Computed properties of LaPt4 (I4/mmm)

LaPt4 was modelled from LaAu4 (I4/mmm; itself a constructed crystal) by replacing Au by Pt.

PBEsol: plane-wave DFT (our DFT code), gave the structure
HSE06: hybrid DFT (our DFT code), relaxed for itself
PET-MAD-S 1.6: machine-learned potential, relaxed for itself
r2SCAN: meta-GGA DFT (our DFT code), relaxed for itself

Computing times, on virtual CPUs of a shared AMD EPYC server
Method | k-points | One run
PBEsol (our DFT code) | 9×9×9 | 28 s on 1 CPU
r2SCAN (our DFT code) | 9×9×9 | 22 s on 1 CPU
MS-B86bl (VASP) | 9×9×9 | not given
HSE06 (our DFT code) | 7×7×7 | 39 s on 4 CPUs
PET-MAD-S 1.6 | n/a | under 1 s on 1 CPU
One run is the wall time to compute the 5-atom cell from scratch, at fixed geometry with those k-points, plus any analysis of its bands, orbitals and charges, which differs between methods.

HSE06 tends to make a metal's bands too wide and its moments too large, so a GGA is often nearer to measurement. The density of states is a broadened average over interpolated bands, and can be 20% or more from the value at the Fermi level itself.

The crystal is tetragonal (I4/mmm). Its primitive cell in extended XYZ format, in Å:
5
Lattice="-3.2065 3.2065 2.2644 3.2065 -3.2065 2.2644 3.2065 3.2065 -2.2644" pbc="T T T"
La 0 0 0
Pt 1.272 3.207 0
Pt 1.935 0 2.264
Pt 3.207 1.272 0
Pt 0 1.935 2.264

At 0 K, PBEsol finds no imaginary vibration at the zone centre, though HSE06 finds almost no stiffness against one strain.

Property | PBEsol | HSE06 | PET-MAD-S 1.6 | r2SCAN
Formation energy (eV/atom) | −0.468 | −0.594 | −0.637 | −0.569
Volume per atom (Å³) | 18.63 | 19.02 | 19.14 | 19.18
Bulk modulus (GPa) | 170 | n/a | n/a | 159
Density of states within 0.4 eV of E_F (states/eV per atom) | 1.03 | 0.79 | n/a | 1.01
Shear modulus (GPa) | 25 | n/a | n/a | 12
Debye temperature from elasticity (K) | 158 | n/a | n/a | 108

It has no band gap in PBEsol, and the states at the Fermi level are mainly Pt d. It has none in HSE06 either. Local-orbital vdW-DF in the program SIESTA disagrees on the volume per atom, giving 20.54 Å³.